Relaxed structures: Pm-3m YZn(100) on I-42d CaGeN2(100)

6 cells of YZn(100) on 2 of CaGeN2(100), with [010] along [001]; the film is strained by +2.0% and −0.5% in the plane and −0.6% along its normal. The learned potential PET-MAD placed the film on the substrate, for up to three pairs of terminations. DFT then relaxed up to 6 Å on each side of the interface, with the rest of the substrate held and the rest of the film rigid, and the same atoms of each slab alone.

The interface (28 Ca, 28 Ge, 56 N, 24 Y and 24 Zn atoms), relaxed in r2SCAN+rVV10:
160
Lattice="0 7.0669 0 -10.8705 0 0 0 0 46.08" pbc="T T F"
N -9.001 6.686 6.705
N -3.566 6.686 6.705
N -7.928 0.117 6.943
N -2.493 0.117 6.943
Ca -5.62 0.204 7.99
Ca -0.185 0.204 7.99
Ge -8.322 1.911 8.142
Ge -2.887 1.911 8.142
Ge -10.857 3.68 8.106
Ge -5.422 3.68 8.106
Ca -8.158 4.976 8.167
Ca -2.723 4.976 8.167
N -6.727 2.555 8.914
N -1.292 2.555 8.914
N -9.11 0.924 9.503
N -3.675 0.924 9.503
N -9.909 4.194 9.663
N -4.474 4.194 9.663
N -6.777 6.134 9.853
N -1.342 6.134 9.853
Ca -10.809 1.825 10.824
Ca -5.373 1.825 10.824
Ge -8.133 7.062 10.807
Ge -2.697 7.062 10.807
Ca -8.072 3.397 10.936
Ca -2.637 3.397 10.936
Ge -10.841 5.295 10.857
Ge -5.406 5.295 10.857
N -9.494 6.212 11.758
N -4.059 6.212 11.758
N -7.214 0.936 12.147
N -1.778 0.936 12.147
N -6.352 4.46 12.227
N -0.917 4.46 12.227
N -9.512 2.65 12.633
N -4.076 2.65 12.633
Ca -5.435 0 13.562
Ca 0 0 13.562
Ge -8.153 1.767 13.562
Ge -2.718 1.767 13.562
Ge -5.435 3.533 13.562
Ge 0 3.533 13.562
Ca -8.153 5.3 13.562
Ca -2.718 5.3 13.562
N -6.794 2.65 14.49
N -1.359 2.65 14.49
N -9.081 0.883 14.92
N -3.646 0.883 14.92
N -9.942 4.417 14.92
N -4.507 4.417 14.92
N -6.794 6.184 15.351
N -1.359 6.184 15.351
Ge -8.153 0 16.279
Ge -2.718 0 16.279
Ca -5.435 1.767 16.279
Ca 0 1.767 16.279
Ca -8.153 3.533 16.279
Ca -2.718 3.533 16.279
Ge -5.435 5.3 16.279
Ge 0 5.3 16.279
N -9.512 6.184 17.208
N -4.076 6.184 17.208
N -7.224 0.883 17.638
N -1.789 0.883 17.638
N -6.364 4.417 17.638
N -0.928 4.417 17.638
N -9.512 2.65 18.068
N -4.076 2.65 18.068
Ca -5.435 0 18.997
Ca 0 0 18.997
Ge -8.153 1.767 18.997
Ge -2.718 1.767 18.997
Ge -5.435 3.533 18.997
Ge 0 3.533 18.997
Ca -8.153 5.3 18.997
Ca -2.718 5.3 18.997
N -6.794 2.65 19.925
N -1.359 2.65 19.925
N -9.928 4.402 20.347
N -4.513 4.458 20.337
N -9.088 0.934 20.416
N -3.655 0.93 20.363
N -6.799 6.248 20.773
N -1.375 6.162 20.8
Ca -2.751 3.418 21.64
Ge -2.735 0.025 21.699
Ca -5.476 1.807 21.704
Ca -0.03 1.891 21.715
Ge -10.86 5.27 21.704
Ge -5.472 5.327 21.694
Ca -8.203 3.357 21.751
Ge -8.16 7.046 21.762
N -4.147 6.272 22.64
N -9.489 6.087 22.674
N -0.887 4.2 22.943
N -6.39 4.266 22.924
N -1.762 0.931 23.009
N -7.19 0.877 23.112
N -4.01 2.698 23.53
N -9.596 2.368 23.722
Ca -2.638 5.252 24.16
Ca -10.802 0.186 24.331
Ge -5.389 3.671 24.383
Ca -5.21 0.509 24.453
Ge -2.567 1.837 24.491
Ge -0.095 3.461 24.521
Ca -8.199 5.058 24.517
Ge -8.082 1.558 24.625
N -8.871 0.119 25.77
N -1.525 5.613 26.188
N -5.184 0.857 26.796
Y -2.03 3.566 26.95
N -8.159 4.45 26.921
Y -9.401 2.486 26.996
Y -6.134 2.983 27.02
Y -10.262 5.907 27.123
Y -2.993 7.032 27.135
Y -6.938 6.582 27.27
Zn -0.815 1.243 28.812
Zn -4.519 4.759 28.922
Zn -4.867 1.128 28.955
Zn -8.137 4.421 28.984
Zn -8.102 1.27 29.293
Zn -0.925 4.686 29.358
Y -2.86 2.844 30.635
Y -9.935 6.517 30.734
Y -2.737 6.473 30.734
Y -6.356 2.925 30.815
Y -10.049 2.953 30.786
Y -6.345 6.36 30.798
Zn -8.186 1.149 32.524
Zn -4.562 1.149 32.524
Zn -0.939 1.149 32.524
Zn -8.186 4.682 32.524
Zn -4.562 4.682 32.524
Zn -0.939 4.682 32.524
Y -9.998 2.916 34.289
Y -6.374 2.916 34.289
Y -2.751 2.916 34.289
Y -9.998 6.449 34.289
Y -6.374 6.449 34.289
Y -2.751 6.449 34.289
Zn -8.183 1.15 36.038
Zn -4.56 1.15 36.038
Zn -0.936 1.15 36.038
Zn -8.183 4.684 36.038
Zn -4.56 4.684 36.038
Zn -0.936 4.684 36.038
Y -10 2.911 37.822
Y -6.376 2.911 37.822
Y -2.753 2.911 37.822
Y -10 6.444 37.822
Y -6.376 6.444 37.822
Y -2.753 6.444 37.822
Zn -8.185 1.145 39.398
Zn -4.562 1.145 39.398
Zn -0.938 1.145 39.398
Zn -8.185 4.678 39.398
Zn -4.562 4.678 39.398
Zn -0.938 4.678 39.398

The strained slab of Pm-3m YZn(100) alone (24 Y and 24 Zn atoms), relaxed in r2SCAN+rVV10:
48
Lattice="0 7.0669 0 -10.8705 0 0 0 0 25.6" pbc="T T F"
Y -9.954 2.936 6.767
Y -6.331 2.936 6.767
Y -2.707 2.936 6.767
Y -9.954 6.469 6.767
Y -6.331 6.469 6.767
Y -2.707 6.469 6.767
Zn -8.141 1.172 8.379
Zn -4.518 1.172 8.379
Zn -0.894 1.172 8.379
Zn -8.141 4.706 8.379
Zn -4.518 4.706 8.379
Zn -0.894 4.706 8.379
Y -9.955 2.936 10.212
Y -6.332 2.936 10.212
Y -2.708 2.936 10.212
Y -9.955 6.47 10.212
Y -6.332 6.47 10.212
Y -2.708 6.47 10.212
Zn -8.142 1.171 11.959
Zn -4.518 1.171 11.959
Zn -0.895 1.171 11.959
Zn -8.142 4.704 11.959
Zn -4.518 4.704 11.959
Zn -0.895 4.704 11.959
Y -9.953 2.938 13.724
Y -6.33 2.938 13.724
Y -2.706 2.938 13.724
Y -9.953 6.471 13.724
Y -6.33 6.471 13.724
Y -2.706 6.471 13.724
Zn -8.139 1.172 15.473
Zn -4.516 1.172 15.473
Zn -0.892 1.172 15.473
Zn -8.139 4.706 15.473
Zn -4.516 4.706 15.473
Zn -0.892 4.706 15.473
Y -9.956 2.933 17.256
Y -6.332 2.933 17.256
Y -2.709 2.933 17.256
Y -9.956 6.466 17.256
Y -6.332 6.466 17.256
Y -2.709 6.466 17.256
Zn -8.141 1.167 18.833
Zn -4.517 1.167 18.833
Zn -0.894 1.167 18.833
Zn -8.141 4.7 18.833
Zn -4.517 4.7 18.833
Zn -0.894 4.7 18.833

The interface (28 Ca, 28 Ge, 56 N, 24 Y and 24 Zn atoms), relaxed in r2SCAN+rVV10:
160
Lattice="0 7.0669 0 -10.8705 0 0 0 0 46.08" pbc="T T F"
N -7.6 0.065 6.905
N -2.165 0.065 6.905
N -9.196 2.83 6.924
N -3.761 2.83 6.924
Ca -7.935 5.045 7.641
Ca -2.5 5.045 7.641
Ca -5.449 0.143 7.707
Ca -0.014 0.143 7.707
Ge -8.079 1.562 7.741
Ge -2.644 1.562 7.741
Ge -10.455 3.284 8.081
Ge -5.019 3.284 8.081
N -6.617 2.614 8.564
N -1.181 2.614 8.564
N -9.876 4.641 9.124
N -4.441 4.641 9.124
N -9.026 1.238 9.359
N -3.59 1.238 9.359
N -6.795 6.224 9.609
N -1.36 6.224 9.609
Ge -8.179 0.031 10.528
Ge -2.743 0.031 10.528
Ca -8.167 3.447 10.471
Ca -2.732 3.447 10.471
Ca -5.473 1.644 10.647
Ca -0.038 1.644 10.647
Ge -5.467 5.347 10.551
Ge -0.031 5.347 10.551
N -9.555 6.245 11.464
N -4.12 6.245 11.464
N -6.368 4.351 11.851
N -0.933 4.351 11.851
N -7.249 0.808 11.958
N -1.814 0.808 11.958
N -9.512 2.65 12.331
N -4.076 2.65 12.331
Ca -5.435 0 13.26
Ca 0 0 13.26
Ge -8.153 1.767 13.26
Ge -2.718 1.767 13.26
Ge -5.435 3.533 13.26
Ge 0 3.533 13.26
Ca -8.153 5.3 13.26
Ca -2.718 5.3 13.26
N -6.794 2.65 14.188
N -1.359 2.65 14.188
N -9.081 0.883 14.619
N -3.646 0.883 14.619
N -9.942 4.417 14.619
N -4.507 4.417 14.619
N -6.794 6.184 15.049
N -1.359 6.184 15.049
Ge -8.153 0 15.977
Ge -2.718 0 15.977
Ca -5.435 1.767 15.977
Ca 0 1.767 15.977
Ca -8.153 3.533 15.977
Ca -2.718 3.533 15.977
Ge -5.435 5.3 15.977
Ge 0 5.3 15.977
N -9.512 6.184 16.906
N -4.076 6.184 16.906
N -7.224 0.883 17.336
N -1.789 0.883 17.336
N -6.364 4.417 17.336
N -0.928 4.417 17.336
N -9.512 2.65 17.767
N -4.076 2.65 17.767
Ca -5.435 0 18.695
Ca 0 0 18.695
Ge -8.153 1.767 18.695
Ge -2.718 1.767 18.695
Ge -5.435 3.533 18.695
Ge 0 3.533 18.695
Ca -8.153 5.3 18.695
Ca -2.718 5.3 18.695
N -6.794 2.65 19.623
N -1.359 2.65 19.623
N -9.099 0.904 20.065
N -3.623 0.877 20.074
N -9.922 4.398 20.053
N -4.499 4.399 20.058
N -6.797 6.164 20.428
N -1.351 6.118 20.521
Ge -8.114 0.007 21.374
Ca -0.046 1.836 21.447
Ca -5.339 2.038 21.367
Ca -8.157 3.393 21.398
Ca -2.69 3.598 21.418
Ge -10.827 5.256 21.444
Ge -5.443 5.331 21.377
Ge -2.7 7.039 21.426
N -9.435 6.136 22.362
N -4.059 6.143 22.357
N -7.084 1.069 22.518
N -0.851 4.156 22.691
N -6.346 4.336 22.656
N -1.741 0.734 22.852
N -9.447 2.475 23.319
N -4 2.637 23.334
Ca -5.39 0.281 24.016
Ge -7.905 1.689 24.048
Ge -5.322 3.832 24.147
Ca -8.132 5.101 24.131
Ca -2.575 5.404 24.125
Ca -10.499 0.33 24.158
Ge -2.645 1.67 24.186
Ge -10.748 3.559 24.212
N -6.702 2.791 25.046
N -8.247 0.249 25.155
N -1.202 2.352 25.181
N -3.53 0.617 25.552
Y -4.533 2.743 26.808
Y -1.475 0.53 26.871
Y -0.648 3.887 26.92
Y -7.955 2.887 26.987
Y -4.579 6.375 27.121
Y -8.454 6.652 27.204
Zn -10.119 1.587 28.7
Zn -2.881 4.649 28.677
Zn -6.441 4.767 28.723
Zn -6.329 1.231 28.767
Zn -2.889 1.508 29.045
Zn -9.813 4.729 29.006
Y -0.899 6.573 30.393
Y -8.207 3.022 30.618
Y -0.998 3.083 30.595
Y -4.696 3.157 30.564
Y -8.141 6.637 30.634
Y -4.521 6.63 30.579
Zn -10.017 1.319 32.338
Zn -6.393 1.319 32.338
Zn -2.77 1.319 32.338
Zn -10.017 4.853 32.338
Zn -6.393 4.853 32.338
Zn -2.77 4.853 32.338
Y -8.205 3.086 34.104
Y -4.582 3.086 34.104
Y -0.958 3.086 34.104
Y -8.205 6.619 34.104
Y -4.582 6.619 34.104
Y -0.958 6.619 34.104
Zn -10.014 1.321 35.853
Zn -6.391 1.321 35.853
Zn -2.767 1.321 35.853
Zn -10.014 4.854 35.853
Zn -6.391 4.854 35.853
Zn -2.767 4.854 35.853
Y -8.207 3.081 37.636
Y -4.584 3.081 37.636
Y -0.96 3.081 37.636
Y -8.207 6.614 37.636
Y -4.584 6.614 37.636
Y -0.96 6.614 37.636
Zn -10.016 1.315 39.213
Zn -6.392 1.315 39.213
Zn -2.769 1.315 39.213
Zn -10.016 4.849 39.213
Zn -6.392 4.849 39.213
Zn -2.769 4.849 39.213

The interface (28 Ca, 28 Ge, 56 N, 24 Y and 24 Zn atoms), relaxed in r2SCAN+rVV10:
160
Lattice="0 7.0669 0 -10.8705 0 0 0 0 44.8" pbc="T T F"
N -7.6 0.065 6.571
N -2.165 0.065 6.571
N -9.196 2.83 6.591
N -3.761 2.83 6.591
Ca -7.935 5.045 7.307
Ca -2.5 5.045 7.307
Ca -5.449 0.143 7.374
Ca -0.014 0.143 7.374
Ge -8.079 1.562 7.407
Ge -2.644 1.562 7.407
Ge -10.455 3.284 7.747
Ge -5.019 3.284 7.747
N -6.617 2.614 8.23
N -1.181 2.614 8.23
N -9.876 4.641 8.79
N -4.441 4.641 8.79
N -9.026 1.238 9.025
N -3.59 1.238 9.025
N -6.795 6.224 9.275
N -1.36 6.224 9.275
Ca -8.167 3.447 10.137
Ca -2.732 3.447 10.137
Ge -8.179 0.031 10.195
Ge -2.743 0.031 10.195
Ge -5.467 5.347 10.217
Ge -0.031 5.347 10.217
Ca -5.473 1.644 10.313
Ca -0.038 1.644 10.313
N -9.555 6.245 11.13
N -4.12 6.245 11.13
N -6.368 4.351 11.517
N -0.933 4.351 11.517
N -7.249 0.808 11.625
N -1.814 0.808 11.625
N -9.512 2.65 11.998
N -4.076 2.65 11.998
Ca -5.435 0 12.926
Ca 0 0 12.926
Ge -8.153 1.767 12.926
Ge -2.718 1.767 12.926
Ge -5.435 3.533 12.926
Ge 0 3.533 12.926
Ca -8.153 5.3 12.926
Ca -2.718 5.3 12.926
N -6.794 2.65 13.855
N -1.359 2.65 13.855
N -9.081 0.883 14.285
N -3.646 0.883 14.285
N -9.942 4.417 14.285
N -4.507 4.417 14.285
N -6.794 6.184 14.715
N -1.359 6.184 14.715
Ge -8.153 0 15.644
Ge -2.718 0 15.644
Ca -5.435 1.767 15.644
Ca 0 1.767 15.644
Ca -8.153 3.533 15.644
Ca -2.718 3.533 15.644
Ge -5.435 5.3 15.644
Ge 0 5.3 15.644
N -9.512 6.184 16.572
N -4.076 6.184 16.572
N -7.224 0.883 17.003
N -1.789 0.883 17.003
N -6.364 4.417 17.003
N -0.928 4.417 17.003
N -9.512 2.65 17.433
N -4.076 2.65 17.433
Ca -5.435 0 18.361
Ca 0 0 18.361
Ge -8.153 1.767 18.361
Ge -2.718 1.767 18.361
Ge -5.435 3.533 18.361
Ge 0 3.533 18.361
Ca -8.153 5.3 18.361
Ca -2.718 5.3 18.361
N -6.794 2.65 19.29
N -1.359 2.65 19.29
N -4.525 4.522 19.649
N -9.977 4.502 19.66
N -9.1 0.955 19.79
N -3.671 0.988 19.786
N -1.395 6.236 20.132
N -6.832 6.244 20.177
Ca -2.878 3.371 21.037
Ca -8.243 3.525 20.987
Ca -5.589 1.68 21.133
Ca -0.098 1.825 21.081
Ge -5.48 5.292 21.051
Ge -0.086 5.277 21.053
Ge -8.237 7.024 21.138
Ge -2.761 7.063 21.093
N -9.557 6.065 22.045
N -4.159 6.203 22.021
N -6.324 4.116 22.214
N -1.028 4.155 22.214
N -1.735 0.716 22.502
N -7.308 0.663 22.628
N -9.483 2.637 22.838
N -4.053 2.386 22.957
Ge -5.293 3.613 23.716
Ge -10.855 3.66 23.684
Ca -2.683 5.462 23.716
Ca -10.621 0.371 23.804
Ge -8.116 1.847 23.834
Ca -7.98 5.084 23.794
Ca -5.289 0.426 23.912
Ge -2.586 1.645 23.888
N -6.692 2.696 24.651
N -1.154 2.518 24.756
N -3.221 0.469 25.217
N -9.022 1.365 25.423
Zn -10.512 5.054 25.563
Zn -4.732 4.383 25.927
Zn -1.924 3.934 26.238
Zn -1.743 6.552 26.326
Zn -8.866 6.688 26.393
Zn -5.495 6.667 26.595
Y -10.691 1.98 26.806
Y -7.181 1.998 26.772
Y -3.548 1.615 27.235
Y -7.162 5.163 28.027
Y -10.777 5.317 28.194
Y -3.549 5.06 28.262
Zn -8.883 0.385 29.129
Zn -1.753 0.278 29.234
Zn -5.402 0.197 29.312
Zn -1.643 3.015 29.314
Zn -5.424 3.018 29.431
Zn -8.955 3.093 29.411
Y -10.782 1.567 31.288
Y -7.158 1.567 31.288
Y -3.535 1.567 31.288
Y -10.782 5.101 31.288
Y -7.158 5.101 31.288
Y -3.535 5.101 31.288
Zn -8.97 3.334 33.054
Zn -5.346 3.334 33.054
Zn -1.723 3.334 33.054
Zn -8.97 6.867 33.054
Zn -5.346 6.867 33.054
Zn -1.723 6.867 33.054
Y -10.782 1.567 34.8
Y -7.159 1.567 34.8
Y -3.535 1.567 34.8
Y -10.782 5.1 34.8
Y -7.159 5.1 34.8
Y -3.535 5.1 34.8
Zn -8.971 3.334 36.632
Zn -5.348 3.334 36.632
Zn -1.724 3.334 36.632
Zn -8.971 6.867 36.632
Zn -5.348 6.867 36.632
Zn -1.724 6.867 36.632
Y -10.785 1.563 38.245
Y -7.161 1.563 38.245
Y -3.538 1.563 38.245
Y -10.785 5.096 38.245
Y -7.161 5.096 38.245
Y -3.538 5.096 38.245

The strained slab of Pm-3m YZn(100) alone (24 Y and 24 Zn atoms), relaxed in r2SCAN+rVV10:
48
Lattice="0 7.0669 0 -10.8705 0 0 0 0 25.6" pbc="T T F"
Zn -9.113 3.66 6.649
Zn -5.473 3.66 6.642
Zn -1.83 3.66 6.648
Zn -9.113 6.483 6.648
Zn -5.47 6.484 6.642
Zn -1.832 6.485 6.648
Y -7.284 1.538 8.157
Y -3.659 1.539 8.157
Y -0.037 1.538 8.171
Y -7.284 5.072 8.438
Y -3.659 5.072 8.438
Y -0.037 5.072 8.453
Zn -9.091 3.156 10.1
Zn -5.472 3.155 10.094
Zn -1.852 3.156 10.1
Zn -9.091 6.987 10.1
Zn -5.472 6.989 10.094
Zn -1.853 6.988 10.1
Y -7.284 1.538 11.889
Y -3.66 1.538 11.889
Y -0.037 1.538 11.889
Y -7.284 5.072 11.889
Y -3.66 5.072 11.889
Y -0.037 5.072 11.889
Zn -9.095 3.305 13.654
Zn -5.472 3.305 13.654
Zn -1.849 3.305 13.654
Zn -9.095 6.838 13.654
Zn -5.472 6.838 13.654
Zn -1.849 6.838 13.654
Y -7.284 1.538 15.4
Y -3.661 1.538 15.4
Y -0.037 1.538 15.4
Y -7.284 5.071 15.4
Y -3.661 5.071 15.4
Y -0.037 5.071 15.4
Zn -9.097 3.305 17.232
Zn -5.473 3.305 17.232
Zn -1.85 3.305 17.232
Zn -9.097 6.838 17.232
Zn -5.473 6.838 17.232
Zn -1.85 6.838 17.232
Y -7.287 1.533 18.845
Y -3.663 1.533 18.845
Y -0.04 1.533 18.845
Y -7.287 5.067 18.845
Y -3.663 5.067 18.845
Y -0.04 5.067 18.845
